Relaxed structures: La3FeC3

Films of La3FeC3 with (001) faces were cut to different thicknesses. Each has the bulk's composition, and bare surfaces. Indices refer to the conventional cell of the ordered crystal (Cmcm). The in-plane lattice was held at the bulk's, and all atoms relaxed.

The (001) surface of La3FeC3 (Cmcm), 5.4 Å film, spin-polarized, relaxed in PBEsol:
14
Lattice="6.8321 0 0 -1.3703 6.6933 0 0 0 15.7177" pbc="T T F"
La 5.993 0.685 6.396
La 2.57 1.106 6.549
La 4.894 3.954 6.549
C 0.551 3.011 6.651
C 2.623 5.55 6.651
C -0.315 5.832 6.771
Fe 1.08 4.694 6.879
Fe 4.382 1.999 8.838
C 5.777 0.861 8.947
C 2.839 1.144 9.067
C 4.911 3.683 9.067
La 0.568 2.74 9.169
La 2.892 5.587 9.169
La -0.531 6.008 9.322

The (001) surface of La3FeC3 (Cmcm), 5.4 Å film, spin-polarized, relaxed in r2SCAN (doubtful):
14
Lattice="6.9212 0.0017 0 -1.3865 6.7809 0 0 0 15.7177" pbc="T T F"
La 6.081 0.687 6.399
La 2.603 1.132 6.514
La 4.948 4.005 6.514
C 0.587 2.993 6.688
C 2.721 5.607 6.688
Fe 1.119 4.736 6.752
C -0.304 5.898 6.776
C 5.839 0.885 8.942
C 2.814 1.176 9.03
Fe 4.415 2.046 8.965
C 4.947 3.79 9.03
La 0.587 2.777 9.203
La 2.931 5.651 9.203
La -0.547 6.096 9.319

The (001) surface of La3FeC3 (Cmcm), 8.2 Å film, spin-polarized, relaxed in PBEsol:
21
Lattice="6.8321 0 0 -1.3703 6.6933 0 0 0 18.4354" pbc="T T F"
La 5.956 0.715 6.502
C -0.312 5.83 6.546
La 2.609 1.138 6.619
C 0.546 3.022 6.608
La 4.87 3.909 6.619
C 2.611 5.552 6.608
Fe 1.068 4.704 6.654
C 5.796 0.846 9.218
C 2.792 1.152 9.218
Fe 4.4 1.984 9.218
La 0.628 2.808 9.218
C 4.893 3.727 9.218
La 2.837 5.515 9.218
La -0.454 5.945 9.218
La 2.609 1.138 11.816
C 0.546 3.022 11.828
La 4.87 3.909 11.816
Fe 1.068 4.704 11.781
C 2.611 5.552 11.828
La 5.956 0.715 11.934
C -0.312 5.83 11.89

The (001) surface of La3FeC3 (Cmcm), 8.2 Å film, spin-polarized, relaxed in r2SCAN (doubtful):
21
Lattice="6.9212 0.0017 0 -1.3865 6.7809 0 0 0 18.4354" pbc="T T F"
La 6.042 0.719 6.451
La 2.619 1.139 6.519
La 4.944 3.988 6.519
C -0.322 5.912 6.532
C 0.553 3.041 6.589
Fe 1.086 4.763 6.605
C 2.667 5.631 6.589
C 5.867 0.862 9.218
C 2.829 1.187 9.218
Fe 4.45 2.018 9.218
La 0.641 2.83 9.218
C 4.939 3.773 9.218
La 2.891 5.587 9.218
La -0.463 6.027 9.218
C 0.553 3.041 11.847
Fe 1.086 4.763 11.83
C 2.667 5.631 11.847
La 2.619 1.139 11.916
La 4.944 3.988 11.916
C -0.322 5.912 11.904
La 6.042 0.719 11.984

The (001) surface of La3FeC3 (Cmcm), 10.9 Å film, spin-polarized, relaxed in PBEsol:
28
Lattice="6.8321 0 0 -1.3703 6.6933 0 0 0 21.1531" pbc="T T F"
La 5.98 0.695 6.448
La 2.6 1.122 6.599
C 0.571 3.014 6.617
La 4.885 3.921 6.599
C 2.623 5.529 6.617
C -0.303 5.822 6.597
Fe 1.079 4.695 6.73
Fe 4.41 1.976 9.041
C 5.81 0.834 9.062
C 2.825 1.157 9.198
La 0.622 2.8 9.228
C 4.895 3.694 9.198
La 2.843 5.523 9.228
La -0.444 5.938 9.284
La 5.906 0.756 11.869
La 2.619 1.171 11.925
La 4.84 3.893 11.925
C 0.567 2.999 11.955
C 2.637 5.537 11.955
Fe 1.052 4.717 12.112
C -0.348 5.859 12.091
Fe 4.383 1.998 14.424
C 2.839 1.164 14.536
C 4.891 3.679 14.536
C 5.765 0.871 14.556
La 0.577 2.773 14.554
La 2.861 5.572 14.554
La -0.519 5.998 14.705

The (001) surface of La3FeC3 (Cmcm), 10.9 Å film, spin-polarized, relaxed in r2SCAN (doubtful):
28
Lattice="6.9212 0.0017 0 -1.3865 6.7809 0 0 0 21.1531" pbc="T T F"
La 6.073 0.694 6.407
La 2.628 1.118 6.486
La 4.966 3.984 6.486
C 0.581 3.028 6.572
Fe 1.111 4.743 6.631
C 2.685 5.606 6.572
C -0.297 5.892 6.555
C 5.879 0.852 9.083
C 2.848 1.177 9.136
Fe 4.462 2.009 9.106
C 4.952 3.756 9.136
La 0.638 2.827 9.197
La 2.893 5.59 9.197
La -0.458 6.023 9.241
La 5.993 0.759 11.912
La 2.641 1.192 11.956
C 0.582 3.026 12.017
La 4.896 3.956 11.956
Fe 1.073 4.774 12.048
C 2.687 5.605 12.017
C -0.344 5.93 12.07
Fe 4.424 2.039 14.522
C 5.832 0.89 14.598
C 2.85 1.176 14.581
C 4.954 3.755 14.581
La 0.569 2.799 14.667
La 2.907 5.664 14.667
La -0.538 6.089 14.746
